Relaxed surfaces of MoTi3Ga2 (P-3m1)

Miller indices refer to the conventional cell with roughly a = 4.5 Å, c = 5.4 Å. A slab's termination, or an adsorbate's site, needn't be the most stable one. Unless it was free, the lattice is the bulk crystal's, which may come from another functional.

A (11-20) slab (8 Ga, 4 Mo and 12 Ti atoms), relaxed in RPBE:
24
Lattice="5.5267 0 0 0 7.7965 0 0 0 21.452" pbc="T T F"
Ga 1.6 2.492 7.141
Ga 3.927 5.305 7.141
Ti 2.763 0 7.45
Ti 4.435 2.628 7.392
Ti 1.092 5.168 7.392
Mo 0 0 7.529
Ti 1.04 1.291 9.55
Ti 2.763 3.898 9.512
Ti 4.486 6.505 9.55
Mo 0 3.898 9.56
Ga 3.891 1.315 9.659
Ga 1.636 6.481 9.659
Ga 1.636 2.583 11.793
Ga 3.891 5.213 11.793
Mo 0 0 11.891
Ti 2.763 0 11.94
Ti 4.486 2.607 11.902
Ti 1.04 5.189 11.902
Mo 0 3.898 13.923
Ti 2.763 3.898 14.002
Ti 1.092 1.27 14.06
Ti 4.435 6.527 14.06
Ga 3.927 1.406 14.311
Ga 1.6 6.39 14.311

A (11-20) slab with H added as an adsorbate (16 Ga, 1 H, 8 Mo and 24 Ti atoms), relaxed in RPBE with the first 24 atoms held:
49
Lattice="5.5267 7.7965 0 -5.5267 7.7965 0 0 0 21.452" pbc="T T F"
Ga 1.6 2.492 5.891
Ga -1.6 5.305 5.891
Ga 1.6 10.288 5.891
Ga -1.6 13.101 5.891
Ti -1.092 2.628 6.142
Ti 1.092 5.168 6.142
Ti -1.092 10.425 6.142
Ti 1.092 12.965 6.142
Ti -2.763 7.797 6.2
Ti 2.763 7.797 6.2
Mo 0 0 6.279
Mo 0 7.797 6.279
Ti -2.763 3.898 8.262
Mo 0 3.898 8.31
Ti 2.763 3.898 8.262
Ti -1.04 6.505 8.3
Ti 4.486 6.505 8.3
Ti -4.486 9.088 8.3
Ti 1.04 9.088 8.3
Mo 0 11.695 8.31
Ga -3.891 6.481 8.409
Ga 1.636 6.481 8.409
Ga -1.636 9.112 8.409
Ga 3.891 9.112 8.409
Ga -1.632 5.212 10.549
Ga 1.639 10.388 10.542
Ga -1.637 13.011 10.548
Ti -1.041 2.61 10.639
Ga 1.637 2.575 10.55
Mo -5.522 7.799 10.645
Mo 0.006 7.798 10.637
Ti -1.031 10.409 10.642
Ti 1.034 12.992 10.649
Ti 1.041 5.188 10.651
Ti -2.767 7.792 10.699
Ti 2.776 7.801 10.668
Ti -2.756 3.904 12.747
Mo -0.023 3.916 12.674
Mo -0.005 11.712 12.68
Ti -1.063 6.501 12.811
Ti 4.442 6.53 12.81
Ti 1.121 9.037 12.788
Ti -4.418 9.064 12.845
Ti -2.74 11.661 12.769
Ga -1.554 9.181 13.027
Ga 3.935 9.203 13.049
Ga -3.927 6.388 13.06
Ga 1.633 6.372 13.063
H 1.288 3.027 13.796

A (11-20) slab with OH added as an adsorbate (16 Ga, 1 H, 8 Mo, 1 O and 24 Ti atoms), relaxed in RPBE with the first 24 atoms held:
50
Lattice="5.5267 7.7965 0 -5.5267 7.7965 0 0 0 21.452" pbc="T T F"
Ga 1.6 2.492 5.891
Ga -1.6 5.305 5.891
Ga 1.6 10.288 5.891
Ga -1.6 13.101 5.891
Ti -1.092 2.628 6.142
Ti 1.092 5.168 6.142
Ti -1.092 10.425 6.142
Ti 1.092 12.965 6.142
Ti -2.763 7.797 6.2
Ti 2.763 7.797 6.2
Mo 0 0 6.279
Mo 0 7.797 6.279
Ti -2.763 3.898 8.262
Mo 0 3.898 8.31
Ti 2.763 3.898 8.262
Ti -1.04 6.505 8.3
Ti 4.486 6.505 8.3
Ti -4.486 9.088 8.3
Ti 1.04 9.088 8.3
Mo 0 11.695 8.31
Ga -3.891 6.481 8.409
Ga 1.636 6.481 8.409
Ga -1.636 9.112 8.409
Ga 3.891 9.112 8.409
Ga -1.629 5.198 10.543
Ga 1.647 10.394 10.532
Mo 0.002 0.014 10.649
Ga 1.648 2.555 10.571
Mo 0.006 7.805 10.623
Ti -1.021 10.436 10.612
Ga -1.64 13.029 10.556
Ti -1.042 2.589 10.653
Ti 1.031 5.165 10.652
Ti -2.761 7.779 10.692
Ti 2.76 7.807 10.659
Ti 1.033 13 10.661
Ti -2.759 3.913 12.737
Mo -0.123 3.981 12.678
Mo -0.07 11.731 12.686
Ti -1.099 6.452 12.82
Ti 4.434 6.551 12.825
Ti 1.137 9.066 12.783
Ti -2.712 11.705 12.796
Ti -4.493 9.031 12.873
Ga -1.512 9.118 12.889
Ga 1.607 6.421 13.009
Ga -3.957 6.378 13.103
Ga 3.891 9.198 13.064
O 1.402 2.966 14.038
H 1.368 3.011 15.009

A (0001) slab (4 Ga, 2 Mo and 6 Ti atoms), relaxed in RPBE with the first 6 atoms held:
12
Lattice="4.5013 0 0 -2.2507 3.8983 0 0 0 24.6087" pbc="T T F"
Ga 0 2.599 6.154
Ti 2.251 1.299 6.646
Mo 0 0 7.763
Ti 0 2.599 8.759
Ga 2.251 1.299 9.337
Ti 0 0 10.482
Ga 0 2.599 11.585
Ti 2.251 1.299 12.233
Mo 0 0 13.238
Ti 0 2.599 14.242
Ga 2.251 1.299 15.064
Ti 0 0 15.768

A (0001) slab with H added as an adsorbate (12 Ga, 1 H, 6 Mo and 18 Ti atoms), relaxed in RPBE with the first 18 atoms held:
37
Lattice="0 7.7965 0 -6.752 3.8983 0 0 0 24.6087" pbc="T T F"
Ga -4.501 2.599 6.154
Ga 0 2.599 6.154
Ga -2.251 6.497 6.154
Ti -2.251 1.299 6.646
Ti -4.501 5.198 6.646
Ti 0 5.198 6.646
Mo 0 0 7.763
Mo -2.251 3.898 7.763
Mo -4.501 7.797 7.763
Ti -4.501 2.599 8.759
Ti 0 2.599 8.759
Ti -2.251 6.497 8.759
Ga -2.251 1.299 9.337
Ga -4.501 5.198 9.337
Ga 0 5.198 9.337
Ti 0 0 10.482
Ti -2.251 3.898 10.482
Ti -4.501 7.797 10.482
Ga -4.513 2.605 11.611
Ga -6.745 6.496 11.584
Ga -2.247 6.491 11.584
Ti -2.263 1.306 12.163
Ti -4.498 5.192 12.236
Ti -6.745 9.096 12.235
Mo -0.012 0.007 13.235
Mo -2.255 3.89 13.246
Mo -4.496 7.804 13.246
Ti -6.739 6.519 14.235
Ti -2.262 6.476 14.235
Ti -4.522 2.611 14.302
Ga -2.153 1.243 14.89
Ga -0.098 5.159 15.069
Ga -4.518 5.303 15.072
Ti -2.391 3.785 15.768
Ti -6.72 3.88 15.752
Ti -4.473 7.976 15.769
H -4.112 2.376 16.163

A (0001) slab with H added as an adsorbate (12 Ga, 1 H, 6 Mo and 18 Ti atoms), relaxed in RPBE with the first 18 atoms held:
37
Lattice="0 7.7965 0 -6.752 3.8983 0 0 0 24.6087" pbc="T T F"
Ga -4.501 2.599 6.154
Ga 0 2.599 6.154
Ga -2.251 6.497 6.154
Ti -2.251 1.299 6.646
Ti -4.501 5.198 6.646
Ti 0 5.198 6.646
Mo 0 0 7.763
Mo -2.251 3.898 7.763
Mo -4.501 7.797 7.763
Ti -4.501 2.599 8.759
Ti 0 2.599 8.759
Ti -2.251 6.497 8.759
Ga -2.251 1.299 9.337
Ga -4.501 5.198 9.337
Ga 0 5.198 9.337
Ti 0 0 10.482
Ti -2.251 3.898 10.482
Ti -4.501 7.797 10.482
Ga -4.501 2.599 11.582
Ga 0 2.599 11.602
Ga -2.251 6.497 11.582
Ti -2.241 1.305 12.214
Ti -4.511 5.203 12.214
Ti 0 5.187 12.214
Mo -2.252 3.899 13.245
Mo -4.5 7.797 13.245
Mo 0 7.795 13.245
Ti -4.501 2.599 14.233
Ti -2.251 6.497 14.233
Ti 0 2.599 14.293
Ga -4.389 5.133 15.013
Ga 0 5.327 15.013
Ga -2.363 9.031 15.013
Ti 0 0.169 15.762
Ti -2.104 3.814 15.762
Ti -4.648 7.712 15.762
H 0 2.599 16.205

A (0001) slab with H added as an adsorbate (12 Ga, 1 H, 6 Mo and 18 Ti atoms), relaxed in RPBE with the first 18 atoms held:
37
Lattice="0 7.7965 0 -6.752 3.8983 0 0 0 24.6087" pbc="T T F"
Ti 0 0 6.333
Ti -2.251 3.898 6.333
Ti -4.501 7.797 6.333
Ga -2.251 1.299 7.065
Ga -4.501 5.198 7.065
Ga 0 5.198 7.065
Ti -4.501 2.599 7.845
Ti 0 2.599 7.845
Ti -2.251 6.497 7.845
Mo 0 0 8.863
Mo -2.251 3.898 8.863
Mo -4.501 7.797 8.863
Ti -2.251 1.299 9.904
Ti -4.501 5.198 9.904
Ti 0 5.198 9.904
Ga -4.501 2.599 10.482
Ga 0 2.599 10.482
Ga -2.251 6.497 10.482
Ti -6.747 3.901 11.611
Ti -2.257 3.901 11.6
Ti -4.502 7.789 11.6
Ga -4.506 5.195 12.81
Ga -0.004 5.196 12.777
Ga -2.254 9.094 12.777
Ti -0.005 2.59 13.341
Ti -2.254 6.495 13.342
Ti -4.512 10.395 13.341
Mo -2.23 3.895 14.291
Mo -4.494 7.816 14.291
Mo -0.002 7.795 14.418
Ti -2.28 1.403 15.432
Ti -6.677 9.019 15.432
Ti -4.417 5.246 15.499
Ga -2.199 6.527 15.916
Ga -4.539 2.654 15.961
Ga -6.723 6.437 15.961
H -3.3 5.891 17.04

A (0001) slab with OH added as an adsorbate (12 Ga, 1 H, 6 Mo, 1 O and 18 Ti atoms), relaxed in RPBE with the first 18 atoms held:
38
Lattice="0 7.7965 0 -6.752 3.8983 0 0 0 24.6087" pbc="T T F"
Ga -4.501 2.599 6.154
Ga 0 2.599 6.154
Ga -2.251 6.497 6.154
Ti -2.251 1.299 6.646
Ti -4.501 5.198 6.646
Ti 0 5.198 6.646
Mo 0 0 7.763
Mo -2.251 3.898 7.763
Mo -4.501 7.797 7.763
Ti -4.501 2.599 8.759
Ti 0 2.599 8.759
Ti -2.251 6.497 8.759
Ga -2.251 1.299 9.337
Ga -4.501 5.198 9.337
Ga 0 5.198 9.337
Ti 0 0 10.482
Ti -2.251 3.898 10.482
Ti -4.501 7.797 10.482
Ga -4.483 2.588 11.588
Ga 0 2.621 11.588
Ga -2.27 6.486 11.588
Ti -2.223 1.283 12.23
Ti -4.529 5.182 12.231
Ti 0 5.23 12.23
Mo 0 0 13.211
Mo -2.251 3.898 13.236
Mo -4.501 7.797 13.235
Ti -4.5 2.598 14.247
Ti 0 2.601 14.246
Ti -2.253 6.496 14.246
Ga -2.219 1.281 15.042
Ga -4.534 5.179 15.045
Ga 0 5.234 15.043
Ti -2.251 3.898 15.76
Ti -4.501 7.797 15.76
Ti -0.001 0 16.08
O -6.75 3.897 17.903
H -6.706 3.882 18.864

A (0001) slab with OH added as an adsorbate (12 Ga, 1 H, 6 Mo, 1 O and 18 Ti atoms), relaxed in RPBE with the first 18 atoms held:
38
Lattice="0 7.7965 0 -6.752 3.8983 0 0 0 24.6087" pbc="T T F"
Ga -4.501 2.599 6.154
Ga 0 2.599 6.154
Ga -2.251 6.497 6.154
Ti -2.251 1.299 6.646
Ti -4.501 5.198 6.646
Ti 0 5.198 6.646
Mo 0 0 7.763
Mo -2.251 3.898 7.763
Mo -4.501 7.797 7.763
Ti -4.501 2.599 8.759
Ti 0 2.599 8.759
Ti -2.251 6.497 8.759
Ga -2.251 1.299 9.337
Ga -4.501 5.198 9.337
Ga 0 5.198 9.337
Ti 0 0 10.482
Ti -2.251 3.898 10.482
Ti -4.501 7.797 10.482
Ga 0 2.624 11.604
Ga -2.251 6.522 11.604
Ga -4.501 10.344 11.572
Ti -4.501 5.151 12.091
Ti -2.223 1.327 12.316
Ti -0.027 5.225 12.316
Mo -4.501 7.761 13.202
Mo -6.735 3.928 13.261
Mo -2.267 3.928 13.261
Ti -4.501 10.355 14.215
Ti -0.055 2.657 14.269
Ti -2.196 6.555 14.269
Ga -4.501 5.327 14.706
Ga -2.126 1.28 15.193
Ga -0.124 5.178 15.193
Ti -4.501 7.858 15.726
Ti -6.045 3.742 16.086
Ti -2.957 3.742 16.086
O -4.501 3.728 17.497
H -4.501 4.481 18.117

A (01-12) slab (8 Ga, 4 Mo and 12 Ti atoms), relaxed in RPBE:
24
Lattice="4.5013 0 0 0 9.5567 0 0 0 21.828" pbc="T T F"
Ga 2.251 3.343 7.196
Ti 0 7.895 7.456
Ga 2.251 9.45 7.537
Ti 0 1.634 7.556
Ti 0 4.721 7.696
Mo 2.251 6.298 7.724
Mo 0 0.032 9.729
Ti 2.251 1.639 9.664
Ga 0 6.475 9.708
Ti 2.251 4.743 9.783
Ti 2.251 7.938 9.809
Ga 0 3.06 9.971
Ga 2.251 0.12 11.857
Ti 0 4.799 12.019
Ti 0 7.994 12.045
Mo 2.251 3.148 12.099
Ga 2.251 6.262 12.12
Ti 0 1.542 12.164
Mo 0 6.439 14.104
Ti 2.251 8.016 14.132
Ti 2.251 1.546 14.272
Ga 0 3.287 14.291
Ti 2.251 4.842 14.372
Ga 0 9.394 14.632

A (01-12) slab with H added as an adsorbate (16 Ga, 1 H, 8 Mo and 24 Ti atoms), relaxed in RPBE with the first 24 atoms held:
49
Lattice="9.0026 0 0 0 9.5567 0 0 0 21.828" pbc="T T F"
Ga 2.251 3.343 5.946
Ga 6.752 3.343 5.946
Ti 0 7.895 6.206
Ti 4.501 7.895 6.206
Ti 0 1.634 6.306
Ti 4.501 1.634 6.306
Ga 2.251 9.45 6.287
Ga 6.752 9.45 6.287
Ti 0 4.721 6.446
Ti 4.501 4.721 6.446
Mo 2.251 6.298 6.474
Mo 6.752 6.298 6.474
Ti 2.251 1.639 8.414
Ti 6.752 1.639 8.414
Mo 0 0.032 8.479
Mo 4.501 0.032 8.479
Ti 2.251 4.743 8.533
Ti 6.752 4.743 8.533
Ga 0 6.475 8.458
Ga 4.501 6.475 8.458
Ti 2.251 7.938 8.559
Ti 6.752 7.938 8.559
Ga 0 3.06 8.721
Ga 4.501 3.06 8.721
Ga 2.257 0.115 10.623
Ga 6.76 0.112 10.598
Mo 6.754 3.143 10.84
Ti 4.515 4.8 10.77
Ti 8.999 4.795 10.758
Ti 0.009 7.993 10.794
Ti 4.501 7.984 10.802
Ti 0.006 1.55 10.905
Ti 4.508 1.539 10.907
Mo 2.257 3.149 10.854
Ga 2.256 6.257 10.877
Ga 6.766 6.27 10.88
Mo 4.554 6.439 12.86
Mo 8.962 6.423 12.851
Ti 2.245 7.963 12.947
Ti 6.758 8.034 12.884
Ti 6.761 1.536 12.998
Ti 2.254 1.556 13.015
Ga 0.016 3.287 13.039
Ga 4.503 3.277 13.046
Ti 2.274 4.844 13.139
Ti 6.76 4.812 13.105
Ga 0.011 9.407 13.361
Ga 4.488 9.389 13.365
H 1.498 6.458 14.032

A (01-12) slab with H added as an adsorbate (16 Ga, 1 H, 8 Mo and 24 Ti atoms), relaxed in RPBE with the first 24 atoms held:
49
Lattice="9.0026 0 0 0 9.5567 0 0 0 21.828" pbc="T T F"
Ga 2.251 3.343 5.946
Ga 6.752 3.343 5.946
Ti 0 7.895 6.206
Ti 4.501 7.895 6.206
Ti 0 1.634 6.306
Ti 4.501 1.634 6.306
Ga 2.251 9.45 6.287
Ga 6.752 9.45 6.287
Ti 0 4.721 6.446
Ti 4.501 4.721 6.446
Mo 2.251 6.298 6.474
Mo 6.752 6.298 6.474
Ti 2.251 1.639 8.414
Ti 6.752 1.639 8.414
Mo 0 0.032 8.479
Mo 4.501 0.032 8.479
Ti 2.251 4.743 8.533
Ti 6.752 4.743 8.533
Ga 0 6.475 8.458
Ga 4.501 6.475 8.458
Ti 2.251 7.938 8.559
Ti 6.752 7.938 8.559
Ga 0 3.06 8.721
Ga 4.501 3.06 8.721
Ga 2.251 0.124 10.597
Ga 6.752 0.109 10.607
Mo 2.251 3.142 10.843
Mo 6.752 3.144 10.848
Ti 4.507 4.796 10.774
Ti 8.996 4.796 10.774
Ti 4.503 7.987 10.802
Ti 9.001 7.987 10.802
Ti 4.505 1.539 10.907
Ti 8.999 1.539 10.907
Ga 2.251 6.26 10.864
Ga 6.752 6.264 10.871
Mo 4.522 6.434 12.87
Mo 8.982 6.434 12.87
Ti 2.251 8.033 12.871
Ti 6.752 7.995 12.899
Ti 6.752 1.529 13.006
Ti 2.251 1.554 13.012
Ga 4.509 3.273 13.052
Ga 8.995 3.273 13.052
Ti 2.251 4.78 13.084
Ti 6.752 4.843 13.116
Ga 0 9.395 13.376
Ga 4.501 9.395 13.376
H 2.251 6.476 14.004

A (01-12) slab with OH added as an adsorbate (16 Ga, 1 H, 8 Mo, 1 O and 24 Ti atoms), relaxed in RPBE with the first 24 atoms held:
50
Lattice="9.0026 0 0 0 9.5567 0 0 0 21.828" pbc="T T F"
Ga 2.251 3.343 5.946
Ga 6.752 3.343 5.946
Ti 0 7.895 6.206
Ti 4.501 7.895 6.206
Ti 0 1.634 6.306
Ti 4.501 1.634 6.306
Ga 2.251 9.45 6.287
Ga 6.752 9.45 6.287
Ti 0 4.721 6.446
Ti 4.501 4.721 6.446
Mo 2.251 6.298 6.474
Mo 6.752 6.298 6.474
Ti 2.251 1.639 8.414
Ti 6.752 1.639 8.414
Mo 0 0.032 8.479
Mo 4.501 0.032 8.479
Ti 2.251 4.743 8.533
Ti 6.752 4.743 8.533
Ga 0 6.475 8.458
Ga 4.501 6.475 8.458
Ti 2.251 7.938 8.559
Ti 6.752 7.938 8.559
Ga 0 3.06 8.721
Ga 4.501 3.06 8.721
Ga 2.245 0.113 10.621
Ga 6.751 0.105 10.602
Mo 6.752 3.137 10.836
Ti 4.503 4.787 10.77
Ti 8.988 4.803 10.766
Ti 4.5 7.995 10.793
Ti 8.997 7.983 10.803
Ti 4.501 1.539 10.889
Ti 8.996 1.538 10.906
Mo 2.249 3.148 10.851
Ga 2.249 6.264 10.9
Ga 6.727 6.27 10.868
Mo 4.603 6.42 12.842
Mo 8.908 6.432 12.848
Ti 6.748 7.99 12.9
Ti 2.233 1.536 13.015
Ti 6.762 1.532 12.993
Ga 4.507 3.256 13.031
Ga 8.995 3.281 13.044
Ti 2.256 8.028 12.962
Ti 2.246 4.772 13.122
Ti 6.743 4.845 13.108
Ga 4.521 9.439 13.348
Ga 8.997 9.388 13.375
O 2.825 6.448 14.275
H 2.989 6.536 15.229
